Relaxed structures: Cmcm VB(010) on Cmcm ZrSi2(021)

10 cells of VB(010) on 3 of ZrSi2(021), with [10-1] along [1-12]; the film is strained by +1.9% and +0.0% in the plane and −0.2% along its normal. The learned potential PET-MAD placed the film on the substrate, for up to three pairs of terminations. DFT then relaxed up to 6 Å on each side of the interface, with the rest of the substrate held and the rest of the film rigid, and the same atoms of each slab alone.

The interface (60 B, 48 Si, 60 V and 24 Zr atoms), relaxed in r2SCAN+rVV10:
192
Lattice="-1.841 8.2624 0 -11.0461 0 0 0 0 38.4" pbc="T T F"
Si -9.202 4.925 7.293
Si -5.52 4.925 7.293
Si -1.838 4.925 7.293
Si -9.203 1.079 7.766
Si -5.52 1.079 7.766
Si -1.838 1.079 7.766
Zr -11.044 6.698 8.368
Zr -7.362 6.698 8.368
Zr -3.68 6.698 8.368
Zr -11.047 3.138 8.528
Zr -7.365 3.138 8.528
Zr -3.683 3.138 8.528
Si -11.043 0.389 9.234
Si -7.361 0.389 9.234
Si -3.679 0.389 9.234
Si -9.204 5.122 9.616
Si -5.522 5.122 9.616
Si -1.84 5.122 9.616
Si -9.206 2.916 10.543
Si -5.524 2.916 10.543
Si -1.842 2.916 10.543
Si -11.046 7.768 10.969
Si -7.364 7.768 10.969
Si -3.682 7.768 10.969
Zr -11.046 5.053 11.631
Zr -7.364 5.053 11.631
Zr -3.682 5.053 11.631
Zr -11.047 1.437 11.895
Zr -7.365 1.437 11.895
Zr -3.683 1.437 11.895
Si -9.205 6.973 12.566
Si -5.523 6.973 12.566
Si -1.841 6.973 12.566
Si -9.205 3.534 12.908
Si -5.523 3.534 12.908
Si -1.841 3.534 12.908
Si -9.205 1.34 13.867
Si -5.523 1.34 13.867
Si -1.841 1.34 13.867
Si -11.046 6.163 14.209
Si -7.364 6.163 14.209
Si -3.682 6.163 14.209
Zr -11.09 3.42 14.885
Zr -7.35 3.408 14.867
Zr -3.662 3.423 14.886
Zr -9.202 8.084 15.151
Zr -5.51 8.063 15.189
Zr -1.87 8.104 15.178
Si -9.232 5.34 15.761
Si -5.502 5.329 15.879
Si -1.865 5.371 15.873
Si -5.433 1.882 16.206
Si -9.269 1.974 16.166
Si -1.884 1.929 16.307
Si -7.322 7.963 17.208
Si -11.079 8.129 17.17
Si -3.68 8.024 17.263
Si -7.365 4.54 17.387
Si -3.624 4.528 17.431
Si -11.114 4.559 17.493
Zr -7.36 1.785 17.939
Zr -9.32 6.447 18.24
Zr -11.051 1.856 18.363
Zr -3.764 1.725 18.454
Zr -1.703 6.569 18.503
Zr -5.433 6.315 18.551
Si -9.226 3.865 18.816
Si -8.883 0.473 19.525
Si -6.578 3.58 19.601
Si -2.559 4.096 19.561
Si -7.526 7.769 19.633
Si -1.737 0.042 19.656
V -11.441 4.578 20.844
V -8.876 2.875 20.903
V -10.664 0.429 21.046
V -6.328 1.397 20.968
V -2.092 2.127 20.985
V -4.638 3.836 21.017
V -7.284 5.518 20.954
V -3.078 6.227 21.002
V -9.82 7.074 20.997
V -5.6 7.969 21.053
B -11.037 2.527 21.646
B -11.968 6.643 21.639
B -8.462 0.863 21.694
B -4.221 1.758 21.685
B -6.808 3.419 21.711
B -2.541 4.187 21.712
B -9.367 5.018 21.662
B -5.166 5.88 21.671
B -7.728 7.555 21.743
B -1.67 0.062 21.771
B -7.634 2.138 22.639
B -10.196 3.767 22.582
B -5.979 4.649 22.645
B -1.713 5.421 22.615
B -11.146 7.891 22.649
B -5.064 0.528 22.677
B -0.824 1.314 22.678
B -3.387 2.964 22.661
B -8.554 6.271 22.658
B -4.335 7.088 22.688
V -7.186 0.076 23.337
V -9.754 1.714 23.316
V -5.521 2.576 23.336
V -1.261 3.372 23.324
V -8.099 4.207 23.316
V -3.849 5.031 23.34
V -10.666 5.826 23.306
V -6.443 6.695 23.341
V -2.201 7.478 23.344
V -2.947 0.912 23.355
V -5.053 0.49 24.991
V -0.816 1.31 24.987
V -7.633 2.14 24.979
V -3.394 2.97 24.99
V -10.208 3.79 24.974
V -5.975 4.617 24.985
V -1.737 5.438 24.979
V -8.554 6.27 24.98
V -4.319 7.096 24.992
V -11.131 7.917 24.979
B -7.171 0.072 25.652
B -2.936 0.898 25.652
B -9.748 1.724 25.652
B -5.514 2.551 25.652
B -1.28 3.377 25.652
B -8.091 4.203 25.652
B -3.857 5.029 25.652
B -10.669 5.856 25.652
B -6.434 6.682 25.652
B -2.2 7.508 25.652
B -10.578 0.486 26.659
B -6.344 1.312 26.659
B -2.109 2.139 26.659
B -8.921 2.965 26.659
B -4.687 3.791 26.659
B -11.498 4.617 26.659
B -7.264 5.444 26.659
B -3.03 6.27 26.659
B -9.842 7.096 26.659
B -5.607 7.922 26.659
V -1.649 0.073 27.316
V -8.46 0.899 27.316
V -4.226 1.726 27.316
V -11.038 2.552 27.316
V -6.803 3.378 27.316
V -2.569 4.204 27.316
V -9.381 5.03 27.316
V -5.147 5.857 27.316
V -11.958 6.683 27.316
V -7.724 7.509 27.316
V -10.576 0.484 28.961
V -6.342 1.311 28.961
V -2.108 2.137 28.961
V -8.919 2.963 28.961
V -4.685 3.789 28.961
V -11.497 4.616 28.961
V -7.262 5.442 28.961
V -3.028 6.268 28.961
V -9.84 7.094 28.961
V -5.606 7.92 28.961
B -1.647 0.072 29.629
B -8.459 0.898 29.629
B -4.225 1.724 29.629
B -11.036 2.55 29.629
B -6.802 3.377 29.629
B -2.568 4.203 29.629
B -9.38 5.029 29.629
B -5.145 5.855 29.629
B -11.957 6.682 29.629
B -7.723 7.508 29.629
B -5.052 0.484 30.64
B -0.818 1.31 30.64
B -7.63 2.136 30.64
B -3.395 2.963 30.64
B -10.207 3.789 30.64
B -5.973 4.615 30.64
B -1.739 5.441 30.64
B -8.55 6.268 30.64
B -4.316 7.094 30.64
B -11.128 7.92 30.64
V -7.171 0.072 31.189
V -2.937 0.898 31.189
V -9.748 1.724 31.189
V -5.514 2.551 31.189
V -1.28 3.377 31.189
V -8.091 4.203 31.189
V -3.857 5.029 31.189
V -10.669 5.856 31.189
V -6.435 6.682 31.189
V -2.2 7.508 31.189

The strained slab of Cmcm VB(010) alone (60 B and 60 V atoms), relaxed in r2SCAN+rVV10:
120
Lattice="-1.841 8.2624 0 -11.0461 0 0 0 0 24" pbc="T T F"
V -10.595 0.487 6.918
V -6.361 1.314 6.918
V -2.126 2.14 6.918
V -8.938 2.966 6.918
V -4.704 3.792 6.918
V -11.515 4.619 6.918
V -7.281 5.445 6.918
V -3.047 6.271 6.918
V -9.859 7.097 6.918
V -5.624 7.924 6.918
B -1.666 0.074 7.494
B -8.478 0.901 7.494
B -4.244 1.727 7.494
B -11.055 2.553 7.494
B -6.821 3.379 7.494
B -2.587 4.205 7.494
B -9.398 5.032 7.494
B -5.164 5.858 7.494
B -11.976 6.684 7.494
B -7.741 7.511 7.494
B -5.072 0.487 8.512
B -0.838 1.314 8.512
B -7.649 2.14 8.512
B -3.415 2.966 8.512
B -10.227 3.792 8.512
B -5.992 4.619 8.512
B -1.758 5.445 8.512
B -8.57 6.271 8.512
B -4.335 7.097 8.512
B -11.147 7.924 8.512
V -7.189 0.074 9.17
V -2.955 0.901 9.17
V -9.767 1.727 9.17
V -5.532 2.553 9.17
V -1.298 3.379 9.17
V -8.11 4.205 9.17
V -3.875 5.032 9.17
V -10.687 5.858 9.17
V -6.453 6.684 9.17
V -2.218 7.511 9.17
V -5.072 0.488 10.832
V -0.838 1.314 10.832
V -7.649 2.14 10.832
V -3.415 2.966 10.832
V -10.227 3.792 10.832
V -5.992 4.619 10.832
V -1.758 5.445 10.832
V -8.57 6.271 10.832
V -4.336 7.098 10.832
V -11.147 7.924 10.832
B -7.189 0.074 11.499
B -2.954 0.9 11.499
B -9.766 1.727 11.499
B -5.532 2.553 11.499
B -1.297 3.379 11.499
B -8.109 4.205 11.499
B -3.875 5.032 11.499
B -10.687 5.858 11.499
B -6.452 6.684 11.499
B -2.218 7.51 11.499
B -10.596 0.488 12.505
B -6.362 1.314 12.505
B -2.127 2.141 12.505
B -8.939 2.967 12.505
B -4.705 3.793 12.505
B -11.516 4.619 12.505
B -7.282 5.446 12.505
B -3.048 6.272 12.505
B -9.859 7.098 12.505
B -5.625 7.924 12.505
V -1.667 0.075 13.163
V -8.478 0.901 13.163
V -4.244 1.728 13.163
V -11.056 2.554 13.163
V -6.821 3.38 13.163
V -2.587 4.206 13.163
V -9.399 5.032 13.163
V -5.165 5.859 13.163
V -11.976 6.685 13.163
V -7.742 7.511 13.163
V -10.594 0.486 14.808
V -6.36 1.313 14.808
V -2.126 2.139 14.808
V -8.937 2.965 14.808
V -4.703 3.791 14.808
V -11.515 4.618 14.808
V -7.28 5.444 14.808
V -3.046 6.27 14.808
V -9.858 7.096 14.808
V -5.623 7.923 14.808
B -1.665 0.074 15.476
B -8.477 0.9 15.476
B -4.243 1.726 15.476
B -11.054 2.553 15.476
B -6.82 3.379 15.476
B -2.586 4.205 15.476
B -9.397 5.031 15.476
B -5.163 5.857 15.476
B -11.975 6.684 15.476
B -7.74 7.51 15.476
B -5.07 0.486 16.487
B -0.836 1.312 16.487
B -7.648 2.139 16.487
B -3.413 2.965 16.487
B -10.225 3.791 16.487
B -5.991 4.617 16.487
B -1.756 5.443 16.487
B -8.568 6.27 16.487
B -4.334 7.096 16.487
B -11.146 7.922 16.487
V -7.189 0.074 17.035
V -2.955 0.9 17.035
V -9.766 1.726 17.035
V -5.532 2.553 17.035
V -1.298 3.379 17.035
V -8.109 4.205 17.035
V -3.875 5.031 17.035
V -10.687 5.858 17.035
V -6.452 6.684 17.035
V -2.218 7.51 17.035

The interface (60 B, 48 Si, 60 V and 24 Zr atoms), relaxed in r2SCAN+rVV10:
192
Lattice="-1.841 8.2624 0 -11.0461 0 0 0 0 38.4" pbc="T T F"
Si -9.202 4.925 7.217
Si -5.52 4.925 7.217
Si -1.838 4.925 7.217
Si -9.203 1.079 7.69
Si -5.52 1.079 7.69
Si -1.838 1.079 7.69
Zr -11.044 6.698 8.292
Zr -7.362 6.698 8.292
Zr -3.68 6.698 8.292
Zr -11.047 3.138 8.451
Zr -7.365 3.138 8.451
Zr -3.683 3.138 8.451
Si -11.043 0.389 9.157
Si -7.361 0.389 9.157
Si -3.679 0.389 9.157
Si -9.204 5.122 9.54
Si -5.522 5.122 9.54
Si -1.84 5.122 9.54
Si -9.206 2.916 10.467
Si -5.524 2.916 10.467
Si -1.842 2.916 10.467
Si -11.046 7.768 10.893
Si -7.364 7.768 10.893
Si -3.682 7.768 10.893
Zr -11.046 5.053 11.554
Zr -7.364 5.053 11.554
Zr -3.682 5.053 11.554
Zr -11.047 1.437 11.819
Zr -7.365 1.437 11.819
Zr -3.683 1.437 11.819
Si -9.205 6.973 12.49
Si -5.523 6.973 12.49
Si -1.841 6.973 12.49
Si -9.205 3.534 12.832
Si -5.523 3.534 12.832
Si -1.841 3.534 12.832
Si -9.205 1.34 13.79
Si -5.523 1.34 13.79
Si -1.841 1.34 13.79
Si -11.046 6.163 14.133
Si -7.364 6.163 14.133
Si -3.682 6.163 14.133
Zr -11.035 3.413 14.832
Zr -7.358 3.427 14.83
Zr -3.682 3.418 14.835
Zr -9.213 8.089 15.076
Zr -5.532 8.101 15.072
Zr -1.838 8.082 15.078
Si -9.203 5.351 15.747
Si -5.517 5.365 15.734
Si -1.852 5.32 15.757
Si -9.185 1.874 16.141
Si -1.822 1.905 16.145
Si -5.537 1.958 16.172
Si -11.033 7.897 17.045
Si -3.67 7.932 16.997
Si -7.389 8.021 17.041
Si -11.014 4.509 17.393
Si -7.376 4.545 17.413
Si -3.714 4.545 17.393
Zr -10.986 1.691 18.171
Zr -3.649 1.863 18.197
Zr -7.433 1.84 18.255
Zr -5.566 6.516 18.288
Zr -1.889 6.334 18.361
Zr -9.154 6.459 18.358
Si -9.226 3.831 18.905
Si -1.64 3.58 19.08
Si -5.667 3.947 19.076
Si -5.436 0.296 19.315
Si -11.126 8.014 19.334
Si -3.675 8.212 19.29
B -11.199 2.536 20.557
B -6.912 3.138 20.565
B -9.515 4.962 20.564
B -5.281 5.604 20.563
B -7.918 7.261 20.649
B -4.375 1.572 20.653
B -2.74 4.152 20.692
B -12.145 6.619 20.696
B -8.543 0.83 20.758
V -2.273 2.036 21.037
B -1.825 0.003 21.133
V -10.787 0.421 21.144
V -9.08 2.829 21.097
V -3.232 6.216 21.108
V -5.718 7.768 21.116
V -11.694 4.584 21.208
V -7.379 5.263 21.176
V -10.014 6.963 21.231
V -6.498 1.147 21.277
V -4.759 3.583 21.25
V -11.197 2.461 22.816
V -6.949 3.24 22.825
V -9.52 4.903 22.809
V -5.309 5.701 22.818
V -7.876 7.355 22.845
V -8.612 0.777 22.889
V -4.382 1.58 22.868
V -2.709 4.096 22.869
V -12.114 6.576 22.87
V -3.644 8.218 23.027
B -10.731 0.378 23.506
B -6.489 1.174 23.529
B -2.266 2.028 23.501
B -9.078 2.847 23.475
B -4.838 3.659 23.518
B -11.647 4.502 23.499
B -7.41 5.301 23.487
B -3.182 6.147 23.5
B -9.993 6.97 23.512
B -5.764 7.782 23.499
B -9.91 1.612 24.524
B -5.669 2.425 24.535
B -1.43 3.252 24.524
B -8.245 4.072 24.513
B -4.012 4.913 24.529
B -10.814 5.73 24.528
B -6.583 6.549 24.521
B -9.159 8.201 24.543
B -3.116 0.791 24.565
B -2.332 7.375 24.57
V -5.209 0.354 25.208
V -0.97 1.197 25.218
V -7.787 2.012 25.198
V -3.555 2.849 25.204
V -10.361 3.667 25.196
V -6.129 4.491 25.197
V -1.889 5.313 25.205
V -8.698 6.134 25.196
V -4.474 6.968 25.213
V -11.276 7.8 25.207
V -3.09 0.774 26.838
V -9.902 1.6 26.838
V -5.667 2.426 26.838
V -1.433 3.252 26.838
V -8.245 4.079 26.838
V -4.01 4.905 26.838
V -10.822 5.731 26.838
V -6.588 6.557 26.838
V -2.353 7.384 26.838
V -9.165 8.21 26.838
B -5.206 0.36 27.505
B -0.972 1.186 27.505
B -7.784 2.013 27.505
B -3.549 2.839 27.505
B -10.361 3.665 27.505
B -6.127 4.491 27.505
B -1.892 5.317 27.505
B -8.704 6.144 27.505
B -4.47 6.97 27.505
B -11.281 7.796 27.505
B -8.613 0.772 28.536
B -4.378 1.599 28.536
B -11.19 2.425 28.536
B -6.956 3.251 28.536
B -2.721 4.077 28.536
B -9.533 4.904 28.536
B -5.299 5.73 28.536
B -12.111 6.556 28.536
B -7.876 7.382 28.536
B -3.642 8.209 28.536
V -10.729 0.36 29.149
V -6.495 1.186 29.149
V -2.261 2.012 29.149
V -9.072 2.839 29.149
V -4.838 3.665 29.149
V -11.65 4.491 29.149
V -7.415 5.317 29.149
V -3.181 6.144 29.149
V -9.993 6.97 29.149
V -5.759 7.796 29.149
V -8.613 0.774 30.912
V -4.378 1.6 30.912
V -11.19 2.426 30.912
V -6.956 3.253 30.912
V -2.721 4.079 30.912
V -9.533 4.905 30.912
V -5.299 5.731 30.912
V -12.111 6.558 30.912
V -7.876 7.384 30.912
V -3.642 8.21 30.912
B -10.728 0.359 31.248
B -6.494 1.185 31.248
B -2.259 2.011 31.248
B -9.071 2.837 31.248
B -4.837 3.664 31.248
B -11.649 4.49 31.248
B -7.414 5.316 31.248
B -3.18 6.143 31.248
B -9.992 6.969 31.248
B -5.757 7.795 31.248

The strained slab of Cmcm VB(010) alone (60 B and 60 V atoms), relaxed in r2SCAN+rVV10:
120
Lattice="-1.841 8.2624 0 -11.0461 0 0 0 0 24" pbc="T T F"
B -8.603 0.775 6.689
B -4.369 1.601 6.689
B -11.181 2.427 6.689
B -6.946 3.253 6.689
B -2.712 4.08 6.689
B -9.524 4.906 6.689
B -5.289 5.732 6.689
B -12.101 6.558 6.689
B -7.867 7.385 6.689
B -3.632 8.211 6.689
V -10.721 0.362 7.12
V -6.487 1.188 7.12
V -2.252 2.015 7.12
V -9.064 2.841 7.12
V -4.83 3.667 7.12
V -11.642 4.493 7.12
V -7.407 5.32 7.12
V -3.173 6.146 7.12
V -9.985 6.972 7.12
V -5.75 7.798 7.12
V -8.604 0.775 8.864
V -4.37 1.601 8.864
V -11.182 2.427 8.864
V -6.947 3.254 8.864
V -2.713 4.08 8.864
V -9.525 4.906 8.864
V -5.29 5.732 8.864
V -12.102 6.559 8.864
V -7.868 7.385 8.864
V -3.634 8.211 8.864
B -10.721 0.362 9.473
B -6.487 1.188 9.473
B -2.253 2.014 9.473
B -9.065 2.841 9.473
B -4.83 3.667 9.473
B -11.642 4.493 9.473
B -7.408 5.319 9.473
B -3.173 6.146 9.473
B -9.985 6.972 9.473
B -5.751 7.798 9.473
B -3.081 0.775 10.517
B -9.893 1.601 10.517
B -5.659 2.428 10.517
B -1.424 3.254 10.517
B -8.236 4.08 10.517
B -4.002 4.906 10.517
B -10.813 5.732 10.517
B -6.579 6.559 10.517
B -2.345 7.385 10.517
B -9.156 8.211 10.517
V -5.198 0.362 11.181
V -0.964 1.188 11.181
V -7.776 2.014 11.181
V -3.541 2.841 11.181
V -10.353 3.667 11.181
V -6.119 4.493 11.181
V -1.885 5.319 11.181
V -8.696 6.146 11.181
V -4.462 6.972 11.181
V -11.274 7.798 11.181
V -3.082 0.775 12.819
V -9.893 1.602 12.819
V -5.659 2.428 12.819
V -1.425 3.254 12.819
V -8.237 4.08 12.819
V -4.002 4.907 12.819
V -10.814 5.733 12.819
V -6.58 6.559 12.819
V -2.345 7.385 12.819
V -9.157 8.211 12.819
B -5.198 0.362 13.486
B -0.964 1.188 13.486
B -7.775 2.014 13.486
B -3.541 2.84 13.486
B -10.353 3.667 13.486
B -6.118 4.493 13.486
B -1.884 5.319 13.486
B -8.696 6.145 13.486
B -4.461 6.972 13.486
B -11.273 7.798 13.486
B -8.604 0.774 14.517
B -4.37 1.601 14.517
B -11.182 2.427 14.517
B -6.947 3.253 14.517
B -2.713 4.079 14.517
B -9.525 4.905 14.517
B -5.291 5.732 14.517
B -12.102 6.558 14.517
B -7.868 7.384 14.517
B -3.634 8.21 14.517
V -10.721 0.361 15.13
V -6.487 1.188 15.13
V -2.252 2.014 15.13
V -9.064 2.84 15.13
V -4.83 3.667 15.13
V -11.642 4.493 15.13
V -7.407 5.319 15.13
V -3.173 6.145 15.13
V -9.985 6.971 15.13
V -5.75 7.798 15.13
V -8.604 0.776 16.893
V -4.37 1.602 16.893
V -11.182 2.428 16.893
V -6.948 3.254 16.893
V -2.713 4.081 16.893
V -9.525 4.907 16.893
V -5.291 5.733 16.893
V -12.102 6.559 16.893
V -7.868 7.386 16.893
V -3.634 8.212 16.893
B -10.72 0.36 17.229
B -6.485 1.187 17.229
B -2.251 2.013 17.229
B -9.063 2.839 17.229
B -4.828 3.666 17.229
B -11.64 4.492 17.229
B -7.406 5.318 17.229
B -3.171 6.144 17.229
B -9.983 6.97 17.229
B -5.749 7.797 17.229
